Relaxed point defects in PdLi2H2 (I4/mmm)

Each is one defect in a periodic cell, named by the atoms that it adds and removes. Nearby atoms may have rearranged, and its site needn't be the most stable one. Unless it was free, the lattice is the bulk crystal's, which may come from another functional.

One H vacancy (H25Li26Pd13), relaxed in r2SCAN:
64
Lattice="-7.722 1.5444 -5.1324 -1.5444 -7.722 -5.1324 -1.5444 -7.722 5.1324" pbc="T T T"
H -7.711 -7.704 -6.805
H -7.74 -4.623 -6.805
Li -9.266 -9.269 -6.624
Li -6.175 -6.177 -6.624
Pd -7.729 -10.812 -5.122
Pd -7.72 -7.714 -5.137
Pd -4.629 -7.722 -5.099
Pd -1.544 -7.722 -5.069
Pd -7.73 -4.631 -5.137
Pd -4.632 -4.64 -5.122
Pd -7.722 -1.541 -5.099
Li -9.265 -12.351 -3.62
Li -6.161 -12.36 -3.619
Li -6.194 -9.262 -3.619
Li -3.09 -9.27 -3.62
Li -9.264 -9.25 -3.617
Li -6.194 -6.175 -3.617
Li -3.093 -6.176 -3.62
Li -6.182 -3.105 -3.619
Li -3.084 -3.072 -3.619
Li -6.174 -0.001 -3.62
H -7.733 -10.807 -3.451
H -4.622 -10.815 -3.451
H -7.716 -7.724 -3.468
H -7.72 -4.627 -3.468
H -4.637 -4.644 -3.451
H -4.629 -1.534 -3.451
H -7.683 -13.9 -3.437
H -4.672 -7.722 -3.437
H -1.544 -4.594 -3.437
H -7.722 -1.584 -3.437
H -6.176 -12.353 -1.659
H -6.179 -9.268 -1.659
H -3.071 -9.277 -1.672
H -3.099 -6.196 -1.672
H -6.176 -3.091 -1.659
H -3.091 -3.087 -1.659
H -3.093 -12.394 -1.639
H -9.262 -9.228 -1.639
Li -1.544 -7.722 -1.607
H -6.216 -6.173 -1.639
H -3.05 -0.005 -1.639
Li -4.568 -13.967 -1.482
Li -7.721 -10.804 -1.482
Li -4.635 -10.818 -1.482
Li -7.787 -7.655 -1.482
Li -4.636 -7.723 -1.492
Li -7.789 -4.698 -1.482
Li -4.64 -4.632 -1.482
Li -1.545 -4.631 -1.492
Li -4.626 -1.546 -1.482
Li -1.477 -1.479 -1.482
Pd -3.089 -12.359 0.034
Pd -6.179 -9.26 0.01
Pd -3.081 -9.269 -0.005
Pd -6.181 -6.177 0.034
Pd -3.091 -6.186 -0.005
Pd -3.082 -3.087 0.01
Li -4.617 -7.724 1.515
Li -1.544 -7.722 1.499
Li -1.547 -4.65 1.515
H -3.091 -9.272 1.664
H -3.095 -6.175 1.664
H -1.544 -7.722 3.376
